Relaxed structures from a DFT study of the reaction CH3* + H* → CH4(g) (recombinative desorption) at two neighbouring top atoms (Ga-CH3 and Ga-H) on otherwise H-covered GaN(0001), with one Mg atom in the nearest like top site that isn't bonded to the site

They can include metastable forms and reference structures, such as a clean host or a free molecule. Learned potentials proposed many of the starting structures, and made any amorphous part.

A slab (B3F9Ga47H16MgN48, net moment 1 μB), relaxed in r2SCAN+rVV10 with the first 45 atoms held:
124
Lattice="11.0051 0 0 -5.5026 9.5307 0 0 0 27.5" pbc="T T F"
F 3.091 1.156 6
F 8.459 2.099 6
F -0.544 3.099 6
F -2.412 4.332 6
F 2.956 5.276 6
F 4.958 6.276 6
F 3.091 7.509 6
F -2.546 8.453 6
F -0.544 9.453 6
B 3.668 0 6.457
B -1.834 3.177 6.457
B 3.668 6.354 6.457
H 9.171 0 6.987
H 0.917 1.588 6.987
H 6.42 1.588 6.987
H 3.668 3.177 6.987
H 0.917 4.765 6.987
H 6.42 4.765 6.987
H -1.834 6.354 6.987
H -4.585 7.942 6.987
H 0.917 7.942 6.987
N 3.668 0 7.997
N 9.171 0 7.997
N 0.917 1.588 7.997
N 6.42 1.588 7.997
N -1.834 3.177 7.997
N 3.668 3.177 7.997
N 0.917 4.765 7.997
N 6.42 4.765 7.997
N -1.834 6.354 7.997
N 3.668 6.354 7.997
N -4.585 7.942 7.997
N 0.917 7.942 7.997
Ga 1.834 0 8.635
Ga 7.337 0 8.635
Ga -0.917 1.588 8.635
Ga 4.586 1.588 8.635
Ga 1.834 3.177 8.635
Ga 7.337 3.177 8.635
Ga -0.917 4.765 8.635
Ga 4.585 4.765 8.635
Ga -3.668 6.354 8.635
Ga 1.834 6.354 8.635
Ga -0.917 7.942 8.635
Ga 4.585 7.942 8.635
N 1.829 -0.001 10.579
N 7.335 0.003 10.57
N -0.914 1.585 10.578
N 4.591 1.592 10.583
N 1.835 3.177 10.564
N 7.331 3.174 10.584
N -0.915 4.77 10.578
N 4.588 4.762 10.58
N -3.669 6.353 10.564
N 1.831 6.354 10.578
N -0.915 7.938 10.578
N 4.587 7.945 10.577
Ga 3.668 0 11.221
Ga 9.171 -0.001 11.222
Ga 0.918 1.59 11.224
Ga 6.42 1.588 11.247
Ga -1.833 3.178 11.222
Ga 3.668 3.177 11.225
Ga 0.919 4.765 11.222
Ga 6.421 4.766 11.227
Ga -1.837 6.354 11.225
Ga 3.668 6.354 11.225
Ga 0.917 7.942 11.224
Ga 6.419 7.939 11.222
N 0.922 1.596 13.16
N 6.424 1.584 13.198
N -1.827 3.182 13.183
N 3.66 3.18 13.161
N 0.922 4.761 13.157
N 6.423 4.776 13.162
N -1.844 6.355 13.16
N 3.667 6.354 13.191
N 0.917 7.94 13.157
N 6.42 7.933 13.156
N -1.84 9.528 13.183
N 3.669 9.528 13.155
Ga -0.905 1.566 13.797
Ga 4.577 1.61 13.816
Ga 7.324 3.197 13.817
Ga 4.599 4.742 13.806
Ga -0.898 4.796 13.801
Ga 1.806 6.351 13.809
Ga -0.906 7.919 13.802
Ga 4.601 7.964 13.809
Ga -3.703 9.526 13.797
Ga 1.832 3.181 13.853
Ga -3.669 6.358 13.857
Ga 1.848 9.506 13.859
N 4.507 1.607 15.774
N 10.091 1.57 15.757
N 1.824 3.198 15.766
N 7.362 3.257 15.776
N 4.599 4.744 15.764
N -0.884 4.809 15.759
N 1.811 6.34 15.771
N -3.666 6.372 15.768
N -0.909 7.923 15.759
N 4.609 7.952 15.77
N 1.881 9.449 15.759
N -3.718 9.513 15.757
Ga -1.806 3.202 16.038
Ga 3.667 6.351 16.04
Ga -1.865 9.519 16.036
Mg 6.43 1.574 16.295
Ga 0.927 1.611 16.517
Ga 3.626 3.183 16.517
Ga 0.925 4.751 16.532
Ga 6.438 4.81 16.514
Ga -1.856 6.359 16.515
Ga 0.93 7.95 16.509
Ga 6.427 7.92 16.53
Ga 3.654 9.517 16.509
H 9.171 0.034 18.065
H 3.698 3.203 18.071
H 0.91 4.778 18.081
H 6.391 4.758 18.068
H -1.827 6.352 18.064
H 6.416 7.944 18.079
H 0.877 7.962 18.064
